Relaxed structures from a DFT study of a 4-layer stack of H-MoTe2 in AbA BcB AbA BaB stacking; sites lettered from the bottom, anions in capitals

They can include metastable forms, forms that only their symmetry keeps from distorting, and reference structures, such as a clean host or a free molecule. Many lattices were held, and may come from another functional.

A free-standing sheet (4 Mo and 8 Te atoms), relaxed in r2SCAN+rVV10:
12
Lattice="3.0624 -1.7681 0 3.0624 1.7681 0 0 0 38" pbc="T T F"
Te 0 0 6.464
Mo 2.042 0 8.261
Te 0 0 10.061
Te 2.042 0 13.629
Mo 4.083 0 15.428
Te 2.042 0 17.227
Te 0 0 20.792
Mo 2.042 0 22.591
Te 0 0 24.39
Te 2.042 0 27.919
Mo 0 0 29.719
Te 2.042 0 31.517

A free-standing sheet (4 Mo and 8 Te atoms), relaxed in rev-vdW-DF2:
12
Lattice="3.0509 -1.7614 0 3.0509 1.7614 0 0 0 39" pbc="T T F"
Te 0 0 7.075
Mo 2.034 0 8.889
Te 0 0 10.709
Te 2.034 0 14.15
Mo 4.068 0 15.968
Te 2.034 0 17.785
Te 0 0 21.232
Mo 2.034 0 23.051
Te 0 0 24.869
Te 2.034 0 28.273
Mo 0 0 30.092
Te 2.034 0 31.907

A free-standing sheet (4 Mo and 8 Te atoms), relaxed in optB86b-vdW:
12
Lattice="3.047 -1.7592 0 3.047 1.7592 0 0 0 39" pbc="T T F"
Te 0 0 7.063
Mo 2.031 0 8.878
Te 0 0 10.698
Te 2.031 0 14.146
Mo 4.063 0 15.964
Te 2.031 0 17.783
Te 0 0 21.236
Mo 2.031 0 23.055
Te 0 0 24.874
Te 2.031 0 28.282
Mo 0 0 30.102
Te 2.031 0 31.918

A free-standing sheet (4 Mo and 8 Te atoms), relaxed in LDA:
12
Lattice="3.0005 -1.7324 0 3.0005 1.7324 0 0 0 39" pbc="T T F"
Te 0 0 7.296
Mo 2 0 9.095
Te 0 0 10.9
Te 2 0 14.234
Mo 4.001 0 16.037
Te 2 0 17.839
Te 0 0 21.183
Mo 2 0 22.987
Te 0 0 24.791
Te 2 0 28.076
Mo 0 0 29.881
Te 2 0 31.681
